Relaxed structures: R-3m Ba2PCl(0001) on R-3c Al2O3(0001)

2 cells of Ba2PCl(0001) on 2 of Al2O3(0001), with [2-1-10] along [1-210]; the film is strained by +2.2% and +2.2% in the plane and −1.8% along its normal. The learned potential PET-MAD placed the film on the substrate, for up to three pairs of terminations. DFT then relaxed up to 6 Å on each side of the interface, with the rest of the substrate held and the rest of the film rigid, and the same atoms of each slab alone.

The interface (32 Al, 12 Ba, 6 Cl, 48 O and 6 P atoms), relaxed in r2SCAN+rVV10:
104
Lattice="4.7491 0 0 0 8.2256 0 0 0 51.84" pbc="T T F"
Al 0.001 2.742 6.76
Al 2.375 6.855 6.76
O 3.249 0.062 6.953
O 0.804 1.268 6.953
O 3.071 2.781 6.952
O 0.875 4.175 6.953
O 3.178 5.381 6.953
O 0.697 6.894 6.952
Al 2.375 1.37 7.835
Al 0 5.483 7.835
Al 0 0 8.099
Al 2.375 4.112 8.099
O 1.637 0.089 9.099
O 3.853 1.371 9.1
O 1.634 2.649 9.099
O 4.012 4.202 9.099
O 1.478 5.484 9.1
O 4.009 6.762 9.099
Al 0 2.741 9.974
Al 2.375 6.854 9.974
Al 2.374 1.371 10.431
Al 0 5.484 10.431
O 0.727 1.482 11.277
O 3.295 2.742 11.277
O 0.727 4.001 11.277
O 3.102 5.595 11.277
O 0.92 6.855 11.277
O 3.102 8.114 11.277
Al 0 0 12.114
Al 2.375 4.113 12.114
Al 0 2.742 12.597
Al 2.375 6.855 12.597
O 1.454 0 13.435
O 4.022 1.26 13.435
O 1.647 2.853 13.435
O 3.829 4.113 13.435
O 1.647 5.372 13.435
O 4.022 6.966 13.435
Al 2.375 1.371 14.273
Al 0 5.484 14.273
Al 0 0 14.756
Al 2.375 4.113 14.756
O 3.102 0.111 15.594
O 0.92 1.371 15.594
O 3.102 2.631 15.594
O 0.727 4.224 15.594
O 3.295 5.484 15.594
O 0.727 6.743 15.594
Al 0 2.742 16.432
Al 2.375 6.855 16.432
Al 2.375 1.371 16.915
Al 0 5.484 16.915
O 4.022 1.482 17.753
O 1.454 2.742 17.753
O 4.022 4.001 17.753
O 1.647 5.595 17.753
O 3.829 6.855 17.753
O 1.647 8.114 17.753
Al 2.384 4.134 18.628
Al 4.736 8.204 18.612
Al 0.004 2.739 18.987
Al 2.374 6.863 19.09
O 3.285 0.022 19.908
O 3.104 5.366 19.909
O 0.721 6.968 19.904
O 0.726 1.363 20
O 3.192 2.823 19.993
O 0.877 4.058 19.977
Al 2.394 1.339 20.995
Al 4.742 5.517 20.961
Al 4.742 8.198 21.235
Al 2.392 4.146 21.272
Al 0.016 2.731 21.679
O 1.58 0.08 22.046
O 1.501 5.463 22.044
O 4.019 6.803 22.048
O 3.89 1.308 22.101
O 1.684 2.706 22.097
O 3.978 4.209 22.093
Al 2.371 6.862 22.535
Cl 2.389 6.883 24.674
Ba 2.383 1.562 25.255
Ba 0.017 5.286 25.415
P 0.014 0.135 26.964
P 2.39 4.087 27.106
Ba 2.389 6.952 28.582
Ba 0.014 2.732 28.74
Cl 2.39 1.413 30.641
Cl 0.015 5.526 30.641
Ba 0.016 0.042 32.644
Ba 2.39 4.155 32.644
P 0.015 2.784 34.295
P 2.39 6.897 34.295
Ba 2.39 1.413 35.944
Ba 0.016 5.526 35.944
Cl 0.015 0.042 37.947
Cl 2.39 4.155 37.947
Ba 0.015 2.847 39.989
Ba 2.388 6.842 40.028
P 2.387 1.408 41.575
P 0.014 5.542 41.709
Ba 0.014 0.181 43.224
Ba 2.39 4.008 43.387
Cl 0.017 2.701 45.045

The strained slab of R-3m Ba2PCl(0001) alone (12 Ba, 6 Cl and 6 P atoms), relaxed in r2SCAN+rVV10:
24
Lattice="4.7491 0 0 0 8.2256 0 0 0 34.56" pbc="T T F"
Cl 2.392 6.975 6.588
Ba 0.018 5.673 8.216
Ba 2.392 1.276 8.388
P 2.392 4.136 9.891
P 0.018 0.046 10.037
Ba 0.018 2.828 11.59
Ba 2.392 6.84 11.639
Cl 2.393 1.409 13.627
Cl 0.019 5.522 13.627
Ba 0.019 0.038 15.63
Ba 2.393 4.151 15.63
P 0.019 2.78 17.281
P 2.393 6.893 17.281
Ba 2.394 1.409 18.93
Ba 0.019 5.522 18.93
Cl 0.019 0.038 20.933
Cl 2.393 4.151 20.933
Ba 0.018 2.843 22.975
Ba 2.391 6.838 23.014
P 2.391 1.404 24.561
P 0.017 5.538 24.696
Ba 0.017 0.177 26.21
Ba 2.394 4.004 26.373
Cl 0.02 2.697 28.031
